Relaxed structures from a DFT study of gaseous PdMe2; name: dimethylpalladium

They can include metastable forms and fragments. An ion may have rearranged or come apart. Learned potentials proposed many of the starting structures.

The neutral form of PdMe2 (2 C, 6 H and 1 Pd atoms, singlet), relaxed in ωB97X-D3(BJ):
9
pbc="F F F"
Pd 0.324 -0.811 -1.069
C 0.135 1.142 -0.82
H 0.85 1.517 -0.088
H -0.881 1.405 -0.524
H 0.357 1.566 -1.809
C -0.137 -1.137 0.827
H 0.582 -0.663 1.495
H -0.085 -2.229 0.937
H -1.146 -0.79 1.051

The cation of PdMe2 (2 C, 6 H and 1 Pd atoms, charge +1, doublet), relaxed in ωB97X-D3(BJ):
9
pbc="F F F"
Pd 0.323 -0.799 -1.054
C 0.138 1.176 -0.805
H 0.887 1.489 -0.079
H -0.884 1.381 -0.49
H 0.351 1.527 -1.82
C -0.154 -1.136 0.858
H 0.579 -0.628 1.482
H -0.067 -2.227 0.896
H -1.173 -0.784 1.011

The anion of PdMe2 (2 C, 6 H and 1 Pd atoms, charge -1, doublet), relaxed in ωB97X-D3(BJ):
9
pbc="F F F"
Pd 0 0 0
C -1.451 0.891 1.283
H -2.46 0.904 0.837
H -1.211 1.94 1.53
H -1.547 0.362 2.246
C 1.451 -0.891 -1.283
H 1.019 -1.233 -2.239
H 2.268 -0.198 -1.545
H 1.931 -1.775 -0.829
